Relaxed structures: amorphous Zn40B24Ge18Si18 oxide

A learned potential made each cell by melting and quenching, and DFT then relaxed it at 0 K.

A cell of the glass, with its volume free (B10Ge7O59Si7Zn16), relaxed in r2SCAN+rVV10:
99
Lattice="10.6087 0 0 0 10.6087 0 0 0 10.6087" pbc="T T T"
Zn 2.889 5.745 0.243
O 4.894 9.187 0.165
O 0.627 0.123 0.347
O 4.14 3.072 0.251
Zn 5.769 4.327 0.362
O 1.367 2.674 0.928
O 8.778 6.722 0.896
Si 6.247 9.639 0.967
B 8.182 3.588 1.102
Ge 3.396 8.569 1.076
O 8.512 2.254 1.292
O 7.24 8.438 1.341
O 9.371 4.432 1.386
B 9.7 5.724 1.427
O 2.305 7.172 1.447
Ge 2.891 3.089 1.6
O 0.353 8.59 1.635
Zn 10.276 2.021 1.703
O 6.961 4.116 1.779
B 7.962 7.405 1.793
Si 1.001 10.126 1.825
O 3.198 4.768 1.93
O 0.262 6.144 1.922
O 2.619 9.928 1.925
B 1.018 7.338 2.187
O 5.816 10.533 2.235
O 4.612 7.957 2.313
O 0.231 0.451 2.886
O 3.31 2.035 2.919
O 7.926 6.991 3.077
Zn 6.56 3.871 3.566
O 1.287 7.603 3.574
B 4.522 8.016 3.665
B 4.318 2.355 3.805
Zn 3.426 5.284 3.806
Si 5.685 10.513 3.837
O 4.672 3.649 4.084
O 5.033 1.298 4.332
O 7.942 2.801 4.423
O 4.909 9.178 4.369
O 4.112 6.986 4.46
O 7.202 10.465 4.473
Si 8.165 6.429 4.566
Zn 0.081 10.397 4.707
O 1.67 5.204 4.81
O 9.701 5.986 4.848
O 7.109 5.269 4.89
Ge 0.642 6.881 5.013
Ge 7.918 1.273 5.216
O 10.033 8.575 5.347
O 1.844 10.357 5.276
O 7.797 7.65 5.602
O 9.538 0.997 5.809
B 1.577 4.45 5.947
B 8.795 8.556 5.927
O 2.422 3.382 6.093
Zn 7.616 3.903 6.114
Zn 3.586 7.86 6.141
O 1.687 7.297 6.376
O 6.795 1.789 6.524
Si 2.187 10.601 6.789
O 0.611 4.77 6.865
O 3.152 1.316 6.962
O 8.428 9.36 6.964
B 2.971 2.65 7.102
O 5.029 7.261 7.416
Zn 6.629 8.589 7.395
O 3.044 9.333 7.375
Zn 9.939 1.805 7.566
O 8.67 3.347 7.609
O 0.865 0.284 7.808
O 6.888 5.04 8.034
Zn 10.037 9.6 7.992
O 5.713 10.183 7.989
Ge 6.594 1.059 8.097
O 3.396 3.25 8.277
Zn 1.832 7.392 8.315
Ge 0.526 4.569 8.616
Ge 5.818 6.349 8.683
O 0 7.878 8.746
O 8.249 0.893 8.776
O 0.476 2.83 8.831
Si 8.193 4.345 8.793
O 5.68 2.213 9.025
O 9.529 5.304 9.038
Zn 4.021 9.766 9.019
O 7.073 7.525 9.072
O 1.771 5.586 9.293
Si 4.119 2.291 9.412
Zn 8.909 7.41 9.587
O 3.308 0.932 9.654
Zn 1.408 1.439 9.827
O 9.077 9.556 9.836
B 8.175 10.533 9.823
O 2.641 8.507 9.947
O 4.84 5.731 10.012
O 7.668 3.861 10.218
Zn 0.628 8.867 10.261
O 7.027 0.011 10.554

A cell of the glass, with its volume free (B10Ge7O59Si7Zn16), relaxed in r2SCAN+rVV10:
99
Lattice="10.6848 0 0 0 10.6848 0 0 0 10.6848" pbc="T T T"
O 4.296 7.051 0.045
B 0.377 1.492 0.188
O 9.687 1.576 0.189
Zn 8.195 5.507 0.285
O 3.155 0.926 0.384
O 6.371 2.638 0.365
O 10.397 5.633 0.794
Si 5.404 6.178 0.796
O 0.936 0.36 0.908
O 8.515 7.393 0.955
B 2.325 0.176 1.119
Ge 4.857 2.885 1.123
Zn 10.194 9.737 1.083
Zn 8.104 2.538 1.193
Ge 2.835 5.27 1.344
O 4.61 4.798 1.478
O 0.326 8.092 1.613
Zn 7.091 8.717 1.596
Si 9.896 6.956 1.658
O 8.076 4.41 1.878
O 2.81 9.985 2.028
O 6.01 6.94 2.089
O 1.889 4.032 2.151
O 8.647 10.001 2.18
O 2.923 6.607 2.451
Zn 1.994 8.275 2.522
O 4.457 2.096 2.615
O 8.11 1.863 2.956
O 9.672 6.363 3.177
Zn 4.38 10.417 3.188
Si 8.827 0.502 3.311
Ge 8.909 4.689 3.343
O 6.101 9.347 3.253
O 10.461 0.641 3.472
Zn 4.589 7.166 3.452
O 10.308 3.665 3.606
Si 1.222 3.87 3.607
O 1.828 2.481 4.234
O 3.564 8.633 4.228
O 0.938 8.361 4.354
Zn 3.974 2.409 4.455
O 1.656 5.09 4.562
O 4.85 0.717 4.844
Ge 0.834 1.08 4.777
O 8.027 4.82 4.819
Zn 9.912 7.641 4.841
Ge 7.03 9.399 4.757
O 8.293 10.619 4.775
O 2.172 10.662 4.814
O 7.93 7.883 5.027
Si 2.232 9.05 5.041
O 4.952 6.113 5.113
Zn 6.831 6.265 5.395
B 1.304 5.75 5.725
O 3.911 3.531 6.021
O 0.02 6.167 5.974
B 4.969 10.671 5.984
O 5.936 9.693 6.108
O 0.205 1.218 6.344
Ge 3.963 5.275 6.317
Zn 9.179 5.087 6.388
O 2.348 5.974 6.593
O 2.344 8.77 6.628
O 4.124 0.243 7.031
Zn 9.317 1.604 7.143
O 7.513 5.909 7.276
O 9.319 3.509 7.424
O 0.156 9.077 7.502
B 1.51 9.302 7.573
O 6.239 2.789 7.927
Zn 4.287 2.945 7.888
O 4.682 5.232 7.937
B 7.534 7.177 7.935
O 8.819 7.614 8.181
O 6.433 7.828 8.267
O 8 1.149 8.389
Si 3.538 0.059 8.527
B 6.715 1.63 8.468
B 9.548 4.09 8.65
Zn 6.706 4.547 8.618
O 2.063 10.038 8.577
O 3.183 1.658 8.843
O 0.127 4.634 8.786
Si 10.062 8.42 8.78
Zn 4.905 6.984 8.947
O 5.805 0.819 9.085
O 0.472 7.399 9.416
O 8.534 4.264 9.526
O 4.462 9.758 9.496
B 5.701 10.311 9.791
O 9.69 9.535 9.872
Ge 0.64 5.772 9.973
Zn 8.34 0.189 10.069
B 2.732 2.051 10.242
O 1.285 2.299 10.282
O 6.386 5.61 10.328
O 2.272 5.475 10.397
O 3.557 3.172 10.622
O 6.676 9.922 10.652

A cell of the glass, with its volume free (B10Ge7O61Si8Zn16), relaxed in r2SCAN+rVV10:
102
Lattice="10.852 0 0 0 10.852 0 0 0 10.852" pbc="T T T"
O 7.371 5.813 0.02
Ge 10.08 3.902 0.128
Ge 5.991 6.981 0.262
O 6.471 10.296 0.699
O 9.037 10.694 0.715
Ge 7.908 9.219 0.838
Zn 4.492 9.678 0.821
O 0.998 7.713 0.852
O 10.213 5.356 1.037
O 4.793 5.941 0.979
B 6.142 0.742 1.094
Zn 10.812 9.584 1.119
O 4.816 0.94 1.18
O 7.073 1.742 1.33
O 9.863 2.564 1.319
Zn 8.662 6.439 1.588
Ge 8.724 1.277 1.686
O 6.796 7.84 1.654
O 9.252 8.392 1.772
O 0.791 0.143 2.111
Zn 0.712 6.268 2.126
O 1.926 2.662 2.271
O 3.729 4.041 2.3
Zn 3.625 1.733 2.411
Si 4.904 5.148 2.389
O 6.257 4.276 2.47
B 2.374 3.917 2.558
O 4.488 9.089 2.703
B 1.593 10.251 2.911
Zn 0.345 1.881 3.084
O 1.634 4.907 3.106
B 7.469 4.315 3.157
O 8.178 5.493 3.194
O 2.871 10.724 3.157
O 9.345 0.818 3.316
O 1.173 9.04 3.362
O 6.923 0.045 3.497
Zn 5.8 7.856 3.535
O 4.799 6.164 3.646
Zn 10.047 8.571 3.622
B 3.793 9.771 3.636
O 7.901 3.183 3.742
Zn 6.478 1.962 3.835
O 10.692 6.794 3.838
O 4.632 1.911 4.106
Si 8.272 10.85 4.353
Zn 1.524 7.577 4.592
O 0.709 2.606 4.834
Zn 9.362 5.722 4.759
O 8.798 9.372 4.758
O 3.812 9.534 4.969
Zn 1.364 4.5 5.17
O 3.265 3.748 5.444
O 6.066 8.38 5.419
Si 3.962 2.304 5.545
Zn 4.224 5.478 5.468
O 2.369 6.229 5.638
O 8.034 0.846 5.709
O 0.406 0.077 5.805
O 2.865 1.165 5.932
O 10.309 4.589 6.039
O 8.017 6.371 5.998
Ge 1.187 1.643 6.198
Zn 7.877 8.286 6.224
O 0.954 8.601 6.219
Si 4.858 9.168 6.18
B 9.425 3.706 6.57
O 5.667 5.223 6.597
B 0.845 9.879 6.59
O 5.142 2.201 6.672
O 8.064 3.898 6.698
Si 7.205 5.295 6.906
O 5.53 10.457 6.9
O 9.817 2.447 7.062
Zn 2.195 7.342 7.167
Ge 8.563 1.235 7.321
O 3.974 8.361 7.277
Si 5.587 1.028 7.69
O 1.434 2.461 7.767
O 8.705 8.314 7.884
O 1.169 10.252 7.913
O 9.424 10.819 8.147
O 7.089 1.372 8.23
O 7.358 5.596 8.542
Si 10.808 10.627 8.935
O 4.682 0.907 9.009
O 1.982 7.433 9.055
B 8.816 7.947 9.125
Zn 3.598 8.71 9.133
Si 1.317 2.286 9.376
O 9.843 7.013 9.551
B 7.843 5.154 9.714
B 3.553 0.72 9.756
O 0.243 1.122 9.762
O 8.721 4.093 9.867
O 2.739 1.815 9.987
Ge 0.554 7.654 10.016
O 10.836 9.398 9.998
O 0.726 3.626 10.103
O 7.922 8.394 10.134
O 3.244 10.303 10.227
O 5.028 8.176 10.335

A cell of the glass, with its volume free (B8Ge8O58Si7Zn16), relaxed in r2SCAN+rVV10:
97
Lattice="10.7227 0 0 0 10.7227 0 0 0 10.7227" pbc="T T T"
O 5.765 3.297 0.107
O 8.71 7.221 0.096
Zn 3.773 6.392 0.283
O 0.199 3.269 0.493
Ge 3.898 0.622 0.766
Ge 9.25 3.472 0.811
O 3.469 2.435 1.11
O 5.39 0.171 1.433
Si 4.781 3.437 1.395
Si 1.507 5.727 1.415
Si 9.177 6.54 1.43
O 2.529 10.516 1.411
O 0.098 6.51 1.545
O 8.651 2.038 1.585
O 4.394 4.976 1.597
O 8.71 4.953 1.602
Zn 6.862 1.281 1.679
Zn 1.554 2.737 1.771
O 2.589 6.937 1.781
Zn 1.227 8.695 1.818
O 5.648 2.753 2.579
O 1.601 4.575 2.587
Zn 9.674 0.703 2.672
O 8.659 7.287 2.791
O 10.303 9.562 2.909
O 7.749 0.113 2.98
O 0.922 1.39 3.087
Zn 3.629 5.977 3.228
Zn 2.485 10.645 3.35
O 2.128 8.811 3.677
Ge 9.301 8.502 3.884
Zn 5.919 3.736 4.111
O 5.209 5.505 4.21
O 3.163 1.364 4.375
Zn 0.956 5.064 4.475
O 2.234 6.534 4.503
O 9.727 1.92 4.59
O 7.827 3.766 4.637
Ge 7.146 10.565 4.558
B 2.203 7.92 4.699
Ge 0.795 1.847 4.813
B 8.49 5.032 4.869
O 5.406 10.492 4.877
O 7.665 6.091 5.018
O 8.102 9.18 5.035
O 9.82 4.969 5.094
O 10.292 7.751 5.144
O 1.428 3.374 5.414
Si 6.059 6.274 5.372
Ge 4.461 1.112 5.465
O 7.419 1.286 5.544
Si 8.491 2.473 5.464
O 5.633 7.775 5.536
O 5.139 2.782 5.738
O 2.37 8.342 6.015
O 1.019 0.828 6.217
O 5.816 5.379 6.741
Si 10.23 7.5 6.753
O 8.779 3.014 6.942
Zn 2.264 2.445 7.008
B 2.193 7.348 6.971
O 3.714 0.898 7.071
O 0.95 6.767 7.088
Zn 5.989 8.658 7.109
Ge 5.072 3.876 7.183
Zn 9.892 4.641 7.234
O 9.219 6.419 7.444
O 6.443 10.476 7.575
O 3.44 3.935 7.712
O 9.943 8.832 7.664
Zn 0.178 10.506 7.672
O 3.131 6.963 7.859
O 4.321 9.013 8.168
O 6.261 3.259 8.329
O 0.306 3.695 8.425
Ge 3.459 10.527 8.434
B 6.881 0.231 8.647
Zn 8.604 2.087 8.626
O 6.881 7.683 8.574
O 10.34 1.341 8.745
O 1.806 9.916 8.738
B 0.543 2.349 8.772
B 3.758 7.823 8.807
O 1.883 2.096 8.955
Zn 8.822 7.621 9.027
Zn 2.119 4.155 9.206
B 6.144 6.767 9.217
O 4.802 6.995 9.509
O 7.465 0.814 9.602
O 4.186 0.645 9.745
Si 6.704 3.977 9.725
O 6.619 5.566 9.686
O 2.892 8.187 9.927
B 1.744 8.967 9.861
O 8.28 3.558 9.963
O 2.073 5.289 10.673
O 0.733 8.921 10.688

A cell of the glass, with its volume free (B10Ge7O59Si7Zn16), relaxed in r2SCAN+rVV10:
99
Lattice="10.6339 0 0 0 10.6339 0 0 0 10.6339" pbc="T T T"
O 9.615 2.854 0.166
O 4.768 10.019 0.19
Zn 2.76 8.74 0.394
B 0.716 0.25 0.585
O 2.319 4.477 0.585
Zn 0.745 5.862 0.59
B 5.869 9.266 0.56
Zn 8.673 4.537 0.842
O 6.306 1.917 1.187
B 9.668 2.049 1.243
O 1.393 9.87 1.163
O 6.823 4.526 1.318
O 9.171 8.745 1.31
O 10.444 0.926 1.388
O 6.146 9.333 1.944
Si 5.998 3.327 1.974
Si 3.085 4.449 2.006
O 10.33 5.004 1.969
O 4.366 3.48 2.086
Zn 0.225 8.688 2.227
O 8.906 2.478 2.307
O 1.42 7.219 2.416
O 3.664 5.893 2.488
O 3.743 8.519 2.546
Zn 8.258 9.698 2.607
O 1.772 4.145 3.012
Si 2.882 7.203 3.048
B 0.402 4.803 3.083
Si 4.992 9.425 3.117
O 4.476 0.324 3.314
O 6.5 3.044 3.567
Ge 7.972 2.048 3.697
O 7.49 0.374 3.758
O 9.904 9.245 3.824
O 0.081 5.048 4.354
O 5.673 8.848 4.477
Ge 3.764 1.179 4.663
O 2.912 7.229 4.655
O 2.116 0.64 4.824
O 3.843 2.918 4.799
Zn 1.967 3.726 4.926
O 9.09 2.325 4.99
Si 9.902 9.324 5.404
Zn 6.73 10.3 5.43
Zn 9.611 6.032 5.466
Zn 5.963 7.306 5.629
Zn 5.364 3.86 5.675
O 4.724 5.843 5.932
O 8.333 9.204 5.893
O 4.66 0.522 6.04
Si 3.171 6.396 6.031
O 7.891 6.719 6.045
O 10.434 0.023 6.105
O 0.034 7.992 6.074
O 0.862 2.773 6.175
O 2.192 5.153 6.213
Ge 1.164 1.077 6.267
O 7.228 3.754 6.374
Ge 8.882 3.076 6.553
O 6.905 0.867 6.989
O 9.631 4.638 6.963
O 2.737 7.507 7.183
Si 5.362 1.202 7.354
O 4.981 2.799 7.445
Ge 7.981 8.166 7.372
Zn 0.933 4.487 7.521
Zn 7.516 5.32 7.48
O 6.215 8.119 7.461
Ge 1.071 7.926 7.576
O 1.993 0.765 7.757
O 9.395 2.078 7.907
O 0.227 6.534 8.262
Zn 8.226 0.641 8.434
O 0.895 9.338 8.508
O 8.697 9.378 8.455
O 8.461 6.811 8.561
O 4.967 0.47 8.721
O 6.034 5.232 8.737
B 1.689 10.51 8.83
Ge 5.334 3.66 9.045
B 9.686 6.339 9.015
O 1.557 3.649 9.092
O 3.147 5.418 9.146
Zn 5.709 7.176 9.158
Zn 0.138 2.416 9.325
O 6.669 2.605 9.538
O 2.929 10.083 9.487
B 4.227 10.435 9.617
B 2.714 4.169 9.778
B 3.024 6.613 9.797
O 0.864 0.627 9.887
O 3.877 3.276 9.884
O 9.725 5.632 10.142
O 4.072 7.44 10.051
O 7.659 0.613 10.331
O 1.835 7.116 10.295
Zn 8.452 9.128 10.31
O 6.587 8.48 10.392
B 6.876 1.692 10.583

A cell of the glass, with its volume free (B10Ge7O59Si7Zn16), relaxed in r2SCAN+rVV10:
99
Lattice="10.596 0 0 0 10.596 0 0 0 10.596" pbc="T T T"
O 3.8 5.107 0.031
B 5.155 5.311 0.005
O 5.675 6.551 0.344
O 0.383 7.209 0.263
Ge 0.155 8.999 0.412
O 5.874 9.22 0.401
Zn 7.652 9.712 0.54
Ge 0.681 1.577 0.646
O 2.102 8.974 0.659
O 8.13 1.029 0.812
O 1.296 5.257 1.336
B 0.474 6.375 1.344
O 2.115 1.7 1.621
O 10.013 2.136 1.758
Zn 8.31 6.564 1.789
Zn 3.191 5.034 1.955
O 8.241 8.484 2.01
B 8.677 1.602 2.064
O 0.065 9.592 2.106
Zn 0.126 3.991 2.173
O 10.237 6.572 2.429
O 7.248 5.045 2.51
O 7.783 2.677 2.602
Zn 1.88 8.872 2.604
B 8.102 4.015 2.859
O 3.76 3.278 2.983
O 8.641 0.571 3.101
Si 2.432 2.348 3.101
Ge 9.09 9.423 3.247
O 4.228 6.006 3.28
O 9.287 4.333 3.423
O 1.226 3.276 3.63
O 3.62 9.28 3.587
O 2.09 7.297 3.701
Zn 6.053 5.745 3.815
O 5.838 7.761 4.037
O 2.663 1.089 4.098
Ge 3.847 7.489 4.196
Zn 0.346 6.745 4.253
O 10.291 8.697 4.423
Zn 7.695 1.663 4.521
O 7.756 9.234 4.557
Zn 4.707 3.152 4.705
B 6.848 8.242 4.835
Si 3.089 10.303 4.763
O 5.831 1.42 4.858
Zn 10.421 3.767 4.961
O 10.416 0.333 5.273
O 6.12 4.483 5.31
B 0.289 9.614 5.489
O 1.818 9.579 5.494
O 9.039 2.475 5.613
O 0.026 5.545 5.733
B 5.464 0.559 5.849
O 4.262 10.495 5.855
O 3.869 7.621 5.982
O 7.062 7.609 6.055
O 3.529 3.058 6.203
Si 10.103 1.501 6.366
O 0.868 2.498 6.39
Zn 8.836 8.141 6.479
O 10.516 8.994 6.718
O 6.245 0.325 6.978
Zn 2.189 8.133 6.964
Si 2.342 2.586 7.105
Ge 6.19 4.499 7.077
Zn 5.446 7.338 7.166
O 6.564 2.84 7.418
Ge 0.18 5.836 7.485
O 4.875 5.481 7.698
O 9.732 1.026 7.823
O 1.831 6.357 7.752
O 2.479 1.16 7.923
O 9.516 6.944 7.854
O 7.586 5.108 8.013
Si 6.163 1.476 8.127
O 2.102 3.659 8.37
Zn 0.004 10.062 8.401
O 10.457 4.442 8.55
O 4.654 1.707 8.64
Zn 3.212 5.36 8.73
O 1.715 9.004 8.66
B 3.544 0.934 8.77
O 6.5 7.83 8.789
B 0.854 3.656 9.046
O 7.138 1.079 9.345
Zn 8.394 7.388 9.316
O 3.982 8.006 9.519
Ge 7.654 4.575 9.706
O 3.525 10.593 9.738
Si 2.833 9.136 9.81
O 9.257 9.059 9.972
Si 5.538 7.963 10.109
O 0.704 2.946 10.17
O 8.357 3.03 10.154
O 5.988 4.29 10.227
O 0.46 0.149 10.317
B 7.862 1.774 10.264
O 8.475 5.861 10.548
